Relaxed structures: P63mc CdS(10-10) on Fm-3m SrF2(111)

1 cell of CdS(10-10) on 2 of SrF2(111), with [1-210] along [10-1]; the film is strained by +4.6% and −1.6% in the plane and −1.2% along its normal. The learned potential PET-MAD placed the film on the substrate, for up to three pairs of terminations. DFT then relaxed up to 6 Å on each side of the interface, with the rest of the substrate held and the rest of the film rigid, and the same atoms of each slab alone.

The interface (12 Cd, 24 F, 12 S and 12 Sr atoms), relaxed in r2SCAN+rVV10:
60
Lattice="4.0827 0 0 0 7.0715 0 0 0 53.76" pbc="T T F"
F 0.004 0.002 7.15
F 2.046 3.538 7.15
Sr 2.043 1.178 7.965
Sr 0.002 4.714 7.965
F 0.004 2.357 8.804
F 2.045 5.893 8.804
F 2.043 1.18 10.442
F 0.001 4.716 10.442
Sr 4.081 2.357 11.282
Sr 2.039 5.893 11.282
F 0 0 12.118
F 2.041 3.536 12.118
F 0 2.357 13.785
F 2.041 5.893 13.785
Sr 0 0 14.618
Sr 2.041 3.536 14.618
F 2.041 1.179 15.452
F 0 4.714 15.452
F 0 0 17.119
F 2.041 3.536 17.119
Sr 2.041 1.179 17.952
Sr 0 4.714 17.952
F 0 2.357 18.785
F 2.041 5.893 18.785
F 2.041 1.179 20.452
F 0 4.714 20.452
Sr 4.082 2.355 21.297
Sr 2.041 5.891 21.276
F 2.041 3.531 22.131
F 4.082 7.07 22.108
F 2.04 5.946 23.734
F 4.082 2.29 23.807
Sr 2.04 3.567 24.628
Sr 4.082 7.03 24.586
F 4.082 4.738 25.211
F 2.04 1.048 25.621
S 2.039 3.736 27.647
Cd 2.04 1.306 27.939
S 4.081 0.079 28.722
Cd 4.08 4.561 28.79
Cd 4.08 0.999 31.143
S 4.08 3.563 31.149
S 2.039 0.029 32.307
Cd 2.039 4.508 32.303
Cd 2.039 0.973 34.669
S 2.04 3.563 34.667
S 4.08 0.029 35.858
Cd 4.08 4.508 35.855
Cd 4.08 0.973 38.221
S 4.081 3.563 38.218
S 2.039 0.029 39.41
Cd 2.039 4.508 39.406
Cd 2.039 0.973 41.772
S 2.04 3.563 41.77
Cd 4.081 4.567 42.887
S 4.08 0.061 42.979
S 4.08 3.664 45.301
Cd 0.001 1.027 45.401
Cd 2.038 5.008 45.888
S 2.042 0.237 46.615

The strained slab of P63mc CdS(10-10) alone (12 Cd and 12 S atoms), relaxed in r2SCAN+rVV10:
24
Lattice="4.0827 0 0 0 7.0715 0 0 0 33.6" pbc="T T F"
S 2.04 3.759 7.226
Cd 2.035 1.458 7.951
Cd 4.082 4.552 8.435
S 4.078 0.117 8.538
Cd 4.078 1.023 10.948
S 4.079 3.59 10.86
S 2.037 0.019 12.066
Cd 2.037 4.499 12.062
Cd 2.037 0.963 14.428
S 2.038 3.553 14.426
S 4.078 0.019 15.617
Cd 4.078 4.499 15.614
Cd 4.079 0.963 17.98
S 4.079 3.553 17.977
S 2.037 0.019 19.169
Cd 2.037 4.499 19.165
Cd 2.037 0.963 21.531
S 2.038 3.553 21.529
Cd 4.079 4.557 22.646
S 4.079 0.052 22.738
S 4.079 3.654 25.06
Cd 4.082 1.018 25.16
Cd 2.037 4.999 25.646
S 2.04 0.228 26.374
